Crystal record: Mg3BeP2O (P4/mmm)

Mg3BeP2O was derived from Ca3BeN2O (P4/mmm; itself a constructed crystal) by replacing Ca by Mg, then replacing N by P.

Method
Structure relaxed by HSE06 in our DFT code. Also run on that structure: G0W0@HSE06 (VASP). Relaxed separately: r2SCAN (our DFT code).

Computing times, on virtual CPUs of a shared AMD EPYC server
Method | k-points | One run
HSE06 (our DFT code) | 10×10×5 | 98 s on 6 CPUs
HSE06 (VASP) | 4×4×2 | not given
r2SCAN (our DFT code) | 11×11×5 | 49 s on 1 CPU
TASK (VASP) | 11×11×5 | not given
TPSS (VASP) | 11×11×5 | not given
Hartree-Fock (VASP) | 6×6×3 | not given
G0W0@HSE06 (VASP) | 6×6×2 | not given
evGW0@r2SCAN (VASP) | 4×4×2 | not given
RPA@r2SCAN (VASP) | n/a | not given
One run is the wall time to compute the 7-atom cell from scratch, at fixed geometry with those k-points, plus any analysis of its bands, orbitals and charges, which differs between methods. Semilocal runs correct the energies, forces and stresses of HSE06 (VASP) for a coarse k-mesh, and a single run's time leaves them out. The RPA's time for a cell covers about twenty starts of its program, on the primitive cell and several k-meshes, which count as one run.

A machine-learned potential finds that this structure, once disturbed, distorts and gains at least 120 meV per atom. The G0W0@HSE06 gap is rough, as its basis and k-mesh aren't fully converged. The formation energy's elemental references include orthorhombic P.

Structure
The crystal is tetragonal (P4/mmm). Its primitive cell in JSON:
{"lattice_angstrom": [[3.671, 0.0, 0.0], [0.0, 3.671, 0.0], [0.0, 0.0, 8.8708]], "species": ["Be", "P", "P", "O", "Mg", "Mg", "Mg"], "fractional": [[0.0, 0.0, 0.5], [0.0, 0.0, 0.2796], [0.0, 0.0, 0.7204], [0.5, 0.5, 0.0], [0.0, 0.0, 0.0], [0.5, 0.5, 0.2231], [0.5, 0.5, 0.7769]]}

Stability
At 0 K, the machine-learned potential MACE-MPA-0 finds it unstable against strain. The RPA's numerical error is about 5 meV per atom in a crystal with a clear gap and 15 in one without, or at times three times that, so it doesn't resolve smaller differences. In RPA@r2SCAN (VASP), at the HSE06 geometry, this crystal's formation energy from the elements is −1.012 eV/atom.

Properties
Property | HSE06 | G0W0@HSE06 | r2SCAN
Band gap (eV) | 0.53 | 1.30 | 0.24
Formation energy (eV/atom) | −0.880 | n/a | −0.955
Volume per atom (Å³) | 17.08 | n/a | 17.12

In HSE06 the gap is direct; the valence edge is mainly P p. The self-consistent evGW0@r2SCAN in the program VASP gives a band gap of 1.30 eV. Hartree-Fock typically makes a semiconductor's gap 5.9 eV too wide. Hartree-Fock in the program VASP disagrees on the band gap, giving 5.67 eV.